Relaxed surfaces of GeI2 (P-3m1)

Miller indices refer to the conventional cell with roughly a = 4.2 Å, c = 6.9 Å. A slab's termination, or an adsorbate's site, needn't be the most stable one. Unless it was free, the lattice is the bulk crystal's, which may come from another functional.

A (0001) slab (2 Ge and 4 I atoms), relaxed in r2SCAN+rVV10:
6
Lattice="4.1749 0 0 -2.0875 3.6156 0 0 0 24.4771" pbc="T T F"
I 2.087 1.205 6.985
Ge 0 0 8.753
I 0 2.41 10.524
I 2.087 1.205 13.953
Ge 0 0 15.724
I 0 2.41 17.492

A (01-13) slab (8 Ge and 16 I atoms), relaxed in r2SCAN+rVV10:
24
Lattice="4.1749 0 0 -2.0875 12.7603 0 0 0 29.2959" pbc="T T F"
I 2.088 2.09 6.894
Ge 2.088 12.721 7.904
I 0 10.852 8.55
I 0 5.156 8.829
Ge 2.088 3.197 9.51
I 0 1.12 10.419
I 2.088 8.144 10.887
Ge 0 6.156 11.73
I 2.088 4.181 12.481
I 0 11.205 12.836
Ge 2.088 9.237 13.648
I 0 7.245 14.482
I 0 1.508 14.814
Ge 0 12.276 15.648
I 2.087 10.309 16.46
I 2.087 4.573 16.815
Ge 0 2.597 17.566
I 2.087 0.61 18.409
I 0 7.633 18.877
Ge 2.087 5.556 19.786
I 0 3.597 20.467
I 2.087 10.661 20.746
Ge 0 8.793 21.392
I 2.087 6.664 22.402

A (10-13) slab (8 Ge and 16 I atoms), relaxed in r2SCAN+rVV10:
24
Lattice="4.1749 0 0 2.0875 12.7603 0 0 0 31.8351" pbc="T T F"
I 4.176 0.622 6.908
I 4.176 10.397 8.814
Ge 2.089 0.401 8.86
I 2.088 7.146 10.752
Ge 2.089 10.294 11.088
I 4.177 0.347 11.24
I 4.175 4.071 12.742
Ge 4.176 7.014 12.855
I 4.176 10.065 13.149
I 2.087 0.999 14.799
Ge 2.088 4.014 14.919
I 2.088 6.975 15.043
I 2.087 10.726 16.792
Ge 4.175 0.926 16.916
I 4.175 3.942 17.036
I 4.174 7.636 18.686
Ge 4.174 10.687 18.98
I 2.087 0.869 19.093
I 2.086 4.593 20.595
Ge 2.086 7.407 20.747
I 2.086 10.554 21.083
Ge 4.173 4.54 22.975
I 4.174 7.304 23.021
I 2.086 4.318 24.927

A (01-12) slab (7 Ge and 14 I atoms), relaxed in r2SCAN+rVV10:
21
Lattice="4.1749 0 0 0 9.8723 0 0 0 29.954" pbc="T T F"
I 2.087 2.318 6.936
Ge 0 0.022 7.468
I 2.087 7.93 7.695
I 0 4.87 9.461
Ge 2.087 2.823 9.729
I 0 0.604 10.174
I 2.087 7.42 12.036
Ge 0 5.305 12.476
I 2.087 3.229 12.832
I 0 0.172 14.555
Ge 2.087 7.945 14.977
I 0 5.846 15.399
I 2.087 2.789 17.122
Ge 0 0.712 17.478
I 2.087 8.47 17.918
I 0 5.414 19.78
Ge 2.087 3.195 20.225
I 0 1.147 20.493
I 2.087 7.959 22.259
Ge 0 5.996 22.486
I 2.087 3.699 23.018

A (0001) slab (3 Ge and 6 I atoms), relaxed in r2SCAN+rVV10 with the first 3 atoms held:
9
Lattice="4.1749 0 0 -2.0875 3.6156 0 0 0 31.1982" pbc="T T F"
I 2.087 1.205 13.861
Ge 0 0 15.599
I 0 2.41 17.337
I 2.087 1.205 6.907
Ge 0 0 8.673
I 0 2.41 10.444
I 2.087 1.205 20.755
Ge 0 0 22.525
I 0 2.41 24.291
